Relaxed structures from a DFT study of interstitial Ru in SiC (P63mc)

They can include metastable forms and reference structures, such as a clean host or a free molecule. Learned potentials proposed many of the starting structures, and made any amorphous part.

A periodic cell (C200RuSi200, charge +2), relaxed in r2SCAN:
401
Lattice="15.3893 0 0 -7.6947 13.3275 0 0 0 20.1545" pbc="T T T"
C 9.233 5.205 1.835
C -2.969 10.726 1.835
C 6.046 10.726 1.835
C -0.003 0.003 1.891
C 3.08 0.003 1.891
C 6.169 0.013 1.881
C 9.233 0 1.883
C 12.297 0.013 1.881
C 7.69 2.648 1.881
C 10.776 2.648 1.881
C -1.54 2.666 1.888
C 1.538 2.667 1.889
C 4.617 2.666 1.888
C -3.078 5.328 1.891
C 0 5.331 1.889
C 3.076 5.331 1.889
C 6.154 5.328 1.891
C -4.604 7.989 1.896
C -1.536 7.998 1.891
C 1.538 7.998 1.888
C 4.613 7.998 1.891
C 7.681 7.99 1.896
C -6.156 10.677 1.896
C 0.017 10.668 1.881
C 3.06 10.668 1.881
Si 9.233 6.864 2.444
Si -4.406 9.896 2.444
Si 7.483 9.896 2.444
Si 0 1.786 2.522
Si 3.077 1.786 2.522
Si 6.155 1.778 2.518
Si 9.233 1.769 2.518
Si 12.311 1.777 2.518
Si -1.532 4.439 2.522
Si 1.538 4.443 2.522
Si 4.608 4.439 2.522
Si 7.666 4.397 2.519
Si 10.8 4.397 2.519
Si -3.054 7.094 2.543
Si 0.007 7.104 2.522
Si 3.07 7.104 2.522
Si 6.13 7.094 2.543
Si -1.485 9.772 2.518
Si 1.538 9.774 2.518
Si 4.562 9.772 2.518
Si 0.006 12.444 2.518
Si 3.07 12.443 2.518
Si -6.156 12.468 2.543
Si -3.053 12.487 2.519
Si 6.13 12.487 2.518
Ru 9.233 8.885 3.207
C -0.001 1.781 4.416
C 3.078 1.781 4.416
C 6.155 1.778 4.414
C 9.233 1.776 4.414
C 12.311 1.778 4.414
C -1.537 4.441 4.416
C 1.538 4.443 4.416
C 4.613 4.441 4.416
C 7.692 4.437 4.412
C 10.774 4.437 4.412
C -3.063 7.1 4.428
C 0.003 7.107 4.416
C 3.074 7.107 4.416
C 6.14 7.1 4.428
C 9.233 7.082 4.444
C -4.594 9.787 4.444
C -1.534 9.775 4.412
C 1.538 9.773 4.414
C 4.61 9.775 4.412
C 7.671 9.787 4.444
C -3.075 12.444 4.412
C 0.001 12.44 4.414
C 3.076 12.44 4.414
C 6.151 12.444 4.412
C -6.156 12.457 4.427
Si -0.01 0.015 5.05
Si 3.086 0.015 5.05
Si 6.164 0.005 5.045
Si 9.233 0 5.042
Si 12.302 0.005 5.045
Si -1.54 2.666 5.044
Si 1.538 2.669 5.044
Si 4.616 2.666 5.044
Si 7.694 2.656 5.045
Si 10.772 2.656 5.045
Si -3.07 5.316 5.05
Si 0.002 5.33 5.044
Si 3.075 5.33 5.044
Si 6.147 5.316 5.05
Si -1.522 7.997 5.05
Si 1.538 7.997 5.044
Si 4.599 7.997 5.05
Si 0.008 10.668 5.045
Si 3.069 10.668 5.045
Si 9.233 5.294 5.05
Si -4.56 7.964 5.106
Si 7.637 7.964 5.106
Si -6.156 10.728 5.106
Si -3.046 10.681 5.05
Si 6.123 10.681 5.05
C 3.08 0.002 6.932
C 6.156 0.001 6.929
C 9.233 0 6.928
C 12.31 0.001 6.929
C 15.387 0.002 6.932
C -1.54 2.666 6.929
C 1.538 2.666 6.93
C 4.616 2.666 6.929
C 7.694 2.665 6.929
C 10.772 2.665 6.929
C 0 5.331 6.93
C 3.077 5.331 6.93
C 6.155 5.329 6.932
C 9.233 5.33 6.928
C 12.311 5.329 6.932
C -1.537 7.998 6.932
C 1.538 7.997 6.929
C 4.614 7.998 6.932
C -3.077 10.663 6.928
C 0.001 10.663 6.929
C 3.076 10.663 6.929
C 6.154 10.663 6.928
C -4.614 7.995 6.957
C 7.69 7.995 6.957
C -6.156 10.667 6.957
Si 1.538 0.893 7.566
Si 4.619 0.892 7.566
Si 7.696 0.888 7.564
Si 10.771 0.888 7.564
Si 13.847 0.892 7.566
Si 9.233 3.547 7.565
Si 0 3.555 7.564
Si 3.077 3.555 7.564
Si 6.154 3.55 7.566
Si 12.312 3.55 7.566
Si -1.536 6.218 7.566
Si 1.538 6.22 7.564
Si 4.613 6.218 7.566
Si 7.691 6.207 7.576
Si 10.775 6.208 7.576
Si -3.066 8.889 7.576
Si 0.004 8.886 7.566
Si 3.073 8.886 7.566
Si 6.143 8.889 7.576
Si 9.233 8.885 7.582
Si -4.608 11.56 7.576
Si -1.533 11.555 7.565
Si 1.538 11.553 7.564
Si 4.609 11.555 7.565
Si 7.685 11.56 7.576
C 1.538 0.889 9.457
C 4.617 0.889 9.456
C 7.694 0.889 9.455
C 10.772 0.889 9.455
C 13.849 0.889 9.456
C 0 3.554 9.456
C 3.077 3.554 9.456
C 6.155 3.554 9.456
C 9.233 3.554 9.456
C 12.311 3.554 9.456
C -1.54 6.22 9.457
C 1.538 6.22 9.456
C 4.616 6.22 9.457
C 7.694 6.217 9.461
C 10.772 6.217 9.461
C -3.076 8.887 9.461
C 0 8.886 9.456
C 3.077 8.886 9.456
C 6.153 8.887 9.461
C 9.233 8.885 9.463
C -4.615 11.552 9.461
C -1.539 11.551 9.456
C 1.538 11.551 9.455
C 4.616 11.551 9.456
C 7.692 11.552 9.461
Si -0.001 0.004 10.084
Si 3.078 0.004 10.084
Si 6.156 0.001 10.081
Si 9.233 0 10.08
Si 12.311 0.001 10.081
Si -1.538 2.667 10.081
Si 1.538 2.667 10.081
Si 4.615 2.666 10.081
Si 7.693 2.665 10.081
Si 10.773 2.665 10.081
Si -3.076 5.329 10.084
Si 0 5.331 10.081
Si 3.076 5.331 10.081
Si 6.153 5.329 10.084
Si 9.233 5.328 10.086
Si -4.615 7.996 10.086
Si -1.536 7.996 10.084
Si 1.538 7.996 10.081
Si 4.613 7.996 10.084
Si 7.692 7.996 10.086
Si -6.156 10.665 10.086
Si -3.076 10.664 10.086
Si 0.001 10.662 10.081
Si 3.076 10.662 10.081
Si 6.152 10.664 10.086
C 0 0.001 11.969
C 3.077 0.001 11.969
C 6.155 0 11.967
C 9.233 0 11.966
C 12.311 0 11.967
C -1.539 2.666 11.967
C 1.538 2.666 11.968
C 4.616 2.666 11.967
C 7.694 2.666 11.967
C 10.772 2.666 11.967
C -3.078 5.331 11.969
C 0 5.331 11.968
C 3.077 5.331 11.968
C 6.155 5.331 11.969
C 9.233 5.331 11.97
C -4.617 7.997 11.97
C -1.539 7.996 11.969
C 1.538 7.996 11.967
C 4.616 7.996 11.969
C 7.694 7.997 11.97
C -6.156 10.663 11.97
C -3.078 10.663 11.97
C -0.001 10.662 11.967
C 3.077 10.662 11.967
C 6.155 10.663 11.97
Si 0 1.779 12.598
Si 3.077 1.779 12.598
Si 6.154 1.778 12.595
Si 9.233 1.777 12.595
Si 12.312 1.778 12.595
Si -1.538 4.443 12.598
Si 1.538 4.443 12.598
Si 4.615 4.443 12.598
Si 7.693 4.442 12.598
Si 10.773 4.442 12.598
Si -3.077 7.108 12.599
Si 0 7.108 12.598
Si 3.077 7.108 12.598
Si 6.154 7.108 12.599
Si 9.233 7.108 12.599
Si -4.617 9.774 12.599
Si -1.538 9.774 12.598
Si 1.538 9.773 12.595
Si 4.615 9.774 12.598
Si 7.694 9.774 12.599
Si -6.156 12.441 12.599
Si -3.078 12.441 12.598
Si 0 12.44 12.595
Si 3.077 12.44 12.595
Si 6.155 12.441 12.598
C 0 1.778 14.494
C 3.077 1.778 14.494
C 6.154 1.778 14.489
C 9.233 1.778 14.49
C 12.312 1.778 14.489
C -1.539 4.443 14.494
C 1.538 4.443 14.494
C 4.616 4.443 14.494
C 7.694 4.443 14.493
C 10.772 4.443 14.492
C -3.078 7.108 14.494
C 0 7.108 14.494
C 3.077 7.108 14.494
C 6.155 7.108 14.494
C 9.233 7.108 14.494
C -4.617 9.774 14.494
C -1.539 9.773 14.493
C 1.538 9.773 14.489
C 4.616 9.773 14.493
C 7.694 9.774 14.494
C -6.156 12.44 14.494
C -3.079 12.44 14.493
C -0.001 12.439 14.49
C 3.078 12.439 14.49
C 6.156 12.44 14.492
Si -0.001 0.002 15.112
Si 3.078 0.002 15.112
Si 6.155 0.002 15.108
Si 9.233 0 15.109
Si 12.311 0.002 15.108
Si -1.539 2.666 15.113
Si 1.538 2.666 15.114
Si 4.616 2.666 15.113
Si 7.693 2.665 15.108
Si 10.773 2.665 15.108
Si -3.077 5.331 15.112
Si 0 5.331 15.114
Si 3.077 5.331 15.114
Si 6.154 5.331 15.112
Si 9.233 5.33 15.111
Si -4.617 7.997 15.111
Si -1.538 7.997 15.112
Si 1.538 7.997 15.113
Si 4.615 7.996 15.112
Si 7.693 7.996 15.111
Si -6.156 10.663 15.111
Si -3.077 10.663 15.111
Si 0.001 10.662 15.108
Si 3.076 10.662 15.108
Si 6.154 10.663 15.111
C 0 0.001 17.005
C 3.077 0.001 17.005
C 6.155 0.003 16.998
C 9.233 0 16.999
C 12.311 0.003 16.998
C -1.539 2.666 17.004
C 1.538 2.666 17.006
C 4.616 2.666 17.005
C 7.692 2.664 16.998
C 10.774 2.664 16.998
C -3.077 5.331 17.005
C 0 5.331 17.006
C 3.077 5.331 17.006
C 6.154 5.331 17.005
C 9.233 5.33 17.005
C -4.617 7.997 17.005
C -1.539 7.996 17.005
C 1.538 7.997 17.004
C 4.616 7.996 17.005
C 7.694 7.997 17.005
C -6.156 10.663 17.005
C -3.077 10.663 17.005
C 0.002 10.661 16.998
C 3.075 10.661 16.998
C 6.154 10.663 17.005
Si 1.538 0.891 17.632
Si 4.617 0.89 17.629
Si 7.695 0.888 17.624
Si 10.771 0.888 17.624
Si 13.849 0.89 17.629
Si 9.233 3.545 17.616
Si 0 3.555 17.632
Si 3.077 3.555 17.632
Si 6.155 3.553 17.629
Si 12.311 3.553 17.629
Si -1.538 6.219 17.631
Si 1.538 6.22 17.632
Si 4.615 6.219 17.632
Si 7.692 6.218 17.625
Si 10.775 6.218 17.625
Si -3.075 8.884 17.625
Si 0.001 8.886 17.629
Si 3.076 8.886 17.629
Si 6.152 8.884 17.625
Si 9.233 8.885 17.621
Si -4.617 11.554 17.625
Si -1.531 11.556 17.616
Si 1.538 11.552 17.624
Si 4.608 11.556 17.616
Si 7.694 11.554 17.625
C 1.538 0.889 19.532
C 4.617 0.889 19.529
C 7.696 0.888 19.522
C 10.77 0.888 19.522
C 13.849 0.889 19.529
C 9.233 3.536 19.509
C -0.001 3.554 19.531
C 3.077 3.554 19.531
C 6.156 3.554 19.529
C 12.31 3.554 19.529
C -1.539 6.22 19.532
C 1.538 6.22 19.531
C 4.616 6.22 19.532
C 7.694 6.218 19.531
C 10.772 6.218 19.531
C -3.077 8.887 19.531
C 0 8.886 19.529
C 3.077 8.886 19.529
C 6.154 8.887 19.531
C 9.233 8.885 19.53
C -4.616 11.552 19.531
C -1.523 11.56 19.509
C 1.538 11.553 19.522
C 4.6 11.56 19.509
C 7.692 11.552 19.531
Si -0.001 0.007 20.149
Si 3.078 0.007 20.149
Si 6.16 0.006 20.142
Si 9.233 0 20.145
Si 12.306 0.006 20.142
Si -1.538 2.667 20.15
Si 7.692 2.659 20.142
Si 10.774 2.659 20.142
Si -3.073 5.328 20.149
Si 6.15 5.328 20.149
Si 9.233 5.301 20.098
Si -1.534 7.994 20.149
Si 1.538 7.996 20.15
Si 4.611 7.994 20.149
Si 7.697 7.999 20.129
Si 10.769 7.999 20.129
Si -3.052 10.678 20.098
Si 0.007 10.664 20.142
Si 3.07 10.664 20.142
Si 6.129 10.678 20.098
Si 9.233 10.659 20.129
Si 1.538 2.668 20.152
Si 4.615 2.667 20.15
Si 0.001 5.33 20.152
Si 3.075 5.33 20.152

A periodic cell (C200RuSi200, charge +1, net moment 1 μB), relaxed in r2SCAN:
401
Lattice="15.3893 0 0 -7.6947 13.3275 0 0 0 20.1545" pbc="T T T"
Si 3.077 0.001 -0.001
Si 1.537 2.665 -0.001
Si -0.001 5.33 -0.001
Si 3.074 5.329 -0.002
Si -1.539 7.996 -0.001
C 9.23 5.214 1.836
C -2.962 10.729 1.837
C 6.052 10.718 1.836
C 3.081 0.001 1.894
C 6.171 0.014 1.882
C 9.235 0.001 1.883
C 12.3 0.012 1.882
C 15.386 0.002 1.891
C 7.691 2.648 1.881
C -1.54 2.665 1.888
C 1.538 2.665 1.89
C 4.614 2.661 1.888
C 10.777 2.65 1.882
C -0.002 5.331 1.89
C 3.074 5.329 1.89
C 6.147 5.314 1.889
C 12.311 5.328 1.891
C -4.603 7.988 1.894
C -1.537 7.999 1.894
C 1.534 7.997 1.888
C 4.598 7.998 1.889
C 7.632 7.96 1.852
C -6.157 10.679 1.894
C 0.02 10.669 1.882
C 3.061 10.669 1.881
Si 9.201 6.892 2.439
Si -4.407 9.895 2.447
Si 7.491 9.854 2.439
Si -0.001 1.782 2.521
Si 3.076 1.781 2.522
Si 6.157 1.778 2.518
Si 9.235 1.771 2.517
Si 12.311 1.777 2.517
Si -1.536 4.44 2.521
Si 1.536 4.441 2.521
Si 4.607 4.434 2.52
Si 7.668 4.402 2.516
Si 10.792 4.407 2.517
Si -3.065 7.099 2.538
Si 0.002 7.105 2.522
Si 3.065 7.104 2.52
Si 6.122 7.089 2.516
Si -1.487 9.776 2.523
Si 1.54 9.774 2.518
Si 4.568 9.772 2.516
Si 0.008 12.444 2.518
Si 3.073 12.443 2.517
Si -6.158 12.455 2.538
Si -3.05 12.483 2.523
Si 6.135 12.474 2.517
Ru 9.259 8.9 3.255
C 0 1.78 4.416
C 3.079 1.78 4.417
C 6.158 1.781 4.415
C 9.235 1.777 4.414
C 12.312 1.778 4.414
C -1.537 4.441 4.416
C 1.538 4.442 4.416
C 4.612 4.439 4.416
C 7.693 4.436 4.411
C 10.774 4.438 4.412
C -3.063 7.103 4.426
C 0.003 7.108 4.417
C 3.072 7.106 4.416
C 6.136 7.097 4.416
C -1.517 9.781 4.416
C 1.544 9.774 4.415
C 4.61 9.776 4.411
C 0.006 12.443 4.415
C 3.079 12.441 4.414
C 6.153 12.443 4.412
C -6.153 12.455 4.426
C -3.061 12.455 4.416
C 9.225 7.069 4.455
C -4.536 9.821 4.483
C 7.656 9.786 4.455
Si -0.005 0.009 5.045
Si 3.09 0.01 5.047
Si 6.169 0.011 5.045
Si 9.237 0.002 5.041
Si 12.307 0.004 5.042
Si -1.539 2.666 5.041
Si 1.539 2.667 5.042
Si 4.617 2.665 5.042
Si 7.696 2.661 5.043
Si 10.774 2.66 5.042
Si -3.073 5.322 5.045
Si 0.001 5.331 5.042
Si 3.075 5.33 5.042
Si 6.149 5.319 5.042
Si 9.234 5.304 5.049
Si -1.524 8.002 5.047
Si 1.539 7.997 5.042
Si 4.603 7.997 5.042
Si 0.015 10.669 5.045
Si 3.074 10.667 5.043
Si 6.133 10.676 5.049
Si -4.562 7.985 5.096
Si 7.637 7.964 5.098
Si -6.138 10.715 5.096
Si -3.027 10.692 5.066
C 0 0.001 6.931
C 3.083 0.002 6.933
C 6.162 0.005 6.932
C 9.237 0.002 6.93
C 12.312 0.002 6.929
C -1.538 2.666 6.929
C 1.54 2.666 6.929
C 4.618 2.666 6.93
C 7.697 2.666 6.93
C 10.774 2.666 6.929
C -3.077 5.331 6.931
C 0 5.332 6.929
C 3.078 5.331 6.929
C 6.156 5.329 6.929
C 9.234 5.327 6.932
C -1.535 8.001 6.933
C 1.54 7.998 6.93
C 4.615 7.998 6.929
C -3.059 10.673 6.948
C 0.007 10.666 6.932
C 3.079 10.664 6.93
C 6.153 10.665 6.932
C -4.612 7.998 6.957
C 7.689 7.993 6.958
C -6.152 10.666 6.957
Si 1.541 0.891 7.563
Si 4.622 0.891 7.565
Si 7.699 0.891 7.564
Si 10.774 0.89 7.562
Si 13.85 0.891 7.563
Si 9.235 3.549 7.565
Si 0.001 3.555 7.561
Si 3.079 3.554 7.561
Si 6.156 3.552 7.563
Si 12.313 3.553 7.563
Si -1.536 6.221 7.563
Si 1.539 6.22 7.561
Si 4.615 6.219 7.562
Si 7.693 6.209 7.573
Si 10.775 6.212 7.572
Si -3.065 8.894 7.575
Si 0.005 8.889 7.565
Si 3.076 8.887 7.563
Si 6.145 8.889 7.573
Si 9.234 8.885 7.577
Si -4.603 11.558 7.575
Si -1.525 11.559 7.574
Si 1.543 11.554 7.564
Si 4.613 11.555 7.565
Si 7.689 11.557 7.572
C 1.54 0.889 9.456
C 4.619 0.889 9.458
C 7.697 0.89 9.457
C 10.774 0.89 9.455
C 13.851 0.89 9.456
C 0.001 3.555 9.455
C 3.078 3.554 9.455
C 6.156 3.554 9.456
C 9.235 3.554 9.457
C 12.313 3.555 9.456
C -1.538 6.221 9.456
C 1.539 6.22 9.455
C 4.617 6.22 9.455
C 7.695 6.217 9.462
C 10.773 6.218 9.461
C -3.075 8.888 9.463
C 0.002 8.887 9.458
C 3.078 8.886 9.456
C 6.153 8.887 9.462
C 9.234 8.885 9.463
C -4.613 11.552 9.463
C -1.533 11.554 9.464
C 1.541 11.552 9.457
C 4.617 11.552 9.457
C 7.694 11.552 9.461
Si 0 0.003 10.082
Si 3.08 0.003 10.083
Si 6.159 0.003 10.083
Si 9.235 0.001 10.08
Si 12.312 0.002 10.08
Si -1.537 2.667 10.079
Si 1.54 2.667 10.079
Si 4.617 2.666 10.08
Si 7.695 2.666 10.08
Si 10.774 2.666 10.08
Si -3.076 5.331 10.082
Si 0.001 5.332 10.079
Si 3.078 5.331 10.079
Si 6.154 5.33 10.082
Si 9.234 5.329 10.084
Si -4.615 7.997 10.084
Si -1.536 7.997 10.083
Si 1.539 7.997 10.08
Si 4.614 7.996 10.082
Si 7.693 7.996 10.084
Si -6.155 10.664 10.084
Si -3.073 10.665 10.086
Si 0.004 10.664 10.083
Si 3.078 10.663 10.08
Si 6.154 10.664 10.084
C 0.001 0.001 11.968
C 3.078 0.001 11.97
C 6.156 0.002 11.969
C 9.234 0.001 11.967
C 12.312 0.001 11.967
C -1.538 2.666 11.967
C 1.539 2.666 11.967
C 4.616 2.666 11.967
C 7.695 2.666 11.967
C 10.773 2.666 11.967
C -3.077 5.331 11.968
C 0 5.331 11.967
C 3.077 5.331 11.967
C 6.154 5.331 11.968
C 9.234 5.331 11.97
C -4.616 7.997 11.97
C -1.538 7.997 11.97
C 1.539 7.996 11.967
C 4.616 7.996 11.968
C 7.694 7.996 11.969
C -6.155 10.663 11.97
C -3.077 10.663 11.971
C 0.001 10.662 11.969
C 3.078 10.662 11.967
C 6.156 10.663 11.97
Si 0 1.778 12.598
Si 3.077 1.778 12.598
Si 6.155 1.778 12.597
Si 9.234 1.778 12.596
Si 12.312 1.778 12.595
Si -1.538 4.443 12.598
Si 1.539 4.443 12.598
Si 4.615 4.442 12.597
Si 7.694 4.443 12.597
Si 10.773 4.443 12.597
Si -3.077 7.108 12.599
Si 0 7.108 12.598
Si 3.077 7.107 12.597
Si 6.154 7.107 12.598
Si 9.233 7.108 12.598
Si -4.616 9.774 12.599
Si -1.538 9.774 12.599
Si 1.54 9.773 12.597
Si 4.616 9.773 12.597
Si 7.694 9.774 12.598
Si -6.156 12.44 12.599
Si -3.078 12.44 12.599
Si 0.001 12.44 12.597
Si 3.078 12.439 12.596
Si 6.156 12.44 12.597
C 0 1.777 14.493
C 3.076 1.777 14.494
C 6.154 1.778 14.49
C 9.233 1.777 14.49
C 12.312 1.778 14.489
C -1.539 4.442 14.493
C 1.538 4.442 14.493
C 4.614 4.442 14.492
C 7.693 4.443 14.491
C 10.773 4.443 14.491
C -3.079 7.108 14.494
C -0.001 7.107 14.494
C 3.076 7.107 14.492
C 6.154 7.107 14.492
C 9.233 7.108 14.493
C -4.618 9.773 14.494
C -1.54 9.773 14.493
C 1.539 9.772 14.49
C 4.616 9.773 14.491
C 7.694 9.773 14.493
C -6.156 12.439 14.494
C -3.079 12.439 14.493
C 0 12.439 14.491
C 3.078 12.439 14.49
C 6.156 12.44 14.491
Si -0.001 0.001 15.114
Si 3.077 0 15.114
Si 6.155 0.002 15.11
Si 9.233 0 15.11
Si 12.311 0.002 15.109
Si -1.539 2.666 15.114
Si 1.538 2.665 15.115
Si 4.615 2.665 15.114
Si 7.693 2.665 15.109
Si 10.773 2.665 15.109
Si -3.078 5.33 15.114
Si -0.001 5.331 15.115
Si 3.076 5.33 15.115
Si 6.153 5.33 15.112
Si 9.233 5.33 15.111
Si -4.618 7.996 15.114
Si -1.54 7.996 15.114
Si 1.538 7.996 15.114
Si 4.614 7.995 15.112
Si 7.693 7.996 15.112
Si -6.157 10.662 15.114
Si -3.078 10.662 15.114
Si 0.001 10.661 15.11
Si 3.076 10.661 15.109
Si 6.154 10.663 15.111
C -0.001 0 17.004
C 3.076 -0.001 17.005
C 6.155 0.002 16.998
C 9.233 0 16.999
C 12.31 0.003 16.997
C -1.54 2.665 17.004
C 1.537 2.665 17.006
C 4.614 2.664 17.004
C 7.691 2.664 16.997
C 10.774 2.664 16.997
C -3.078 5.33 17.004
C -0.002 5.331 17.006
C 3.075 5.33 17.005
C 6.151 5.328 17.001
C 9.233 5.328 17.001
C -1.541 7.996 17.005
C 1.536 7.996 17.004
C 4.612 7.995 17.001
C 7.69 7.994 17.003
C 10.77 7.996 17.006
C -3.078 10.662 17.005
C 0.001 10.66 16.998
C 3.074 10.661 16.997
C 6.152 10.664 17.001
C 9.231 10.66 17.006
Si 1.538 0.889 17.634
Si 4.616 0.887 17.631
Si 7.694 0.888 17.626
Si 10.771 0.888 17.626
Si 13.849 0.889 17.631
Si 9.233 3.545 17.618
Si -0.001 3.554 17.634
Si 3.076 3.553 17.634
Si 6.153 3.551 17.63
Si 12.311 3.553 17.631
Si -1.54 6.219 17.634
Si 1.537 6.219 17.634
Si 4.614 6.218 17.632
Si 7.69 6.213 17.623
Si 10.772 6.217 17.628
Si -3.079 8.883 17.63
Si -0.002 8.885 17.631
Si 3.074 8.885 17.63
Si 6.148 8.885 17.623
Si 9.229 8.882 17.629
Si -4.619 11.551 17.63
Si -1.532 11.555 17.619
Si 1.538 11.551 17.626
Si 4.608 11.555 17.618
Si 7.692 11.552 17.628
C 1.538 0.887 19.533
C 4.615 0.885 19.53
C 7.696 0.887 19.522
C 10.77 0.888 19.522
C 13.849 0.888 19.529
C 6.153 3.549 19.527
C 9.233 3.534 19.509
C -0.001 3.553 19.531
C 3.076 3.552 19.531
C 12.31 3.553 19.529
C -1.541 6.22 19.533
C 1.536 6.219 19.531
C 4.614 6.218 19.531
C 7.69 6.205 19.519
C 10.769 6.216 19.529
C -3.081 8.886 19.533
C -0.004 8.886 19.53
C 3.072 8.886 19.527
C 6.141 8.889 19.519
C 9.219 8.877 19.531
C -4.618 11.547 19.533
C 7.69 11.55 19.529
C -1.524 11.56 19.509
C 1.538 11.553 19.522
C 4.599 11.561 19.509
Si 6.16 0.004 20.144
Si 9.233 0 20.146
Si 12.306 0.005 20.144
Si 7.692 2.658 20.143
Si 10.774 2.659 20.144
Si 6.149 5.324 20.149
Si 9.23 5.301 20.104
Si 4.607 7.995 20.149
Si 7.672 7.984 20.128
Si 10.761 8 20.144
Si -3.054 10.676 20.107
Si 0.006 10.664 20.144
Si 3.07 10.664 20.143
Si 6.128 10.674 20.104
Si 9.23 10.651 20.144
Si -0.002 0.002 20.151
Si -1.54 2.665 20.152
Si 4.614 2.663 20.152
Si -3.078 5.329 20.151
Si 1.535 7.996 20.152
